Relaxed structures: P63/mmc La(0001) on Cmcm CaSO4(001)

9 cells of La(0001) on 5 of CaSO4(001), with [1-100] along [010]; the film is strained by +2.9% and −4.9% in the plane and +1.1% along its normal. The learned potential PET-MAD placed the film on the substrate, for up to three pairs of terminations. DFT then relaxed up to 6 Å on each side of the interface, with the rest of the substrate held and the rest of the film rigid, and the same atoms of each slab alone.

The strained slab of P63/mmc La(0001) alone (La36), relaxed in r2SCAN+rVV10:
36
Lattice="-4.1084 4.6169 0 -15.0253 -9.2339 0 0 0 22.4" pbc="T T F"
La -12.375 -7.284 6.844
La -9.476 -4.711 6.846
La -6.604 -2.172 6.839
La -3.746 0.398 6.838
La -4.329 3.992 6.849
La -15.865 -6.261 6.852
La -12.988 -3.714 6.853
La -10.112 -1.131 6.853
La -7.207 1.444 6.851
La -14.388 -2.122 9.647
La -8.008 -0.597 9.643
La -1.636 0.946 9.641
La -13.779 -5.728 9.672
La -17.266 -4.688 9.682
La -7.396 -4.183 9.676
La -10.897 -3.155 9.674
La -4.514 -1.615 9.681
La -5.12 1.973 9.668
La -15.148 -7.077 12.766
La -12.265 -4.512 12.766
La -15.761 -3.486 12.766
La -5.887 -2.973 12.766
La -9.383 -1.947 12.766
La -12.878 -0.921 12.766
La -3.005 -0.408 12.766
La -6.5 0.618 12.766
La -3.618 3.183 12.766
La -10.876 -6.055 15.551
La -14.371 -5.029 15.551
La -17.866 -4.003 15.551
La -7.993 -3.49 15.551
La -11.489 -2.464 15.551
La -5.111 -0.925 15.551
La -8.606 0.101 15.551
La -2.228 1.64 15.551
La -5.724 2.666 15.551
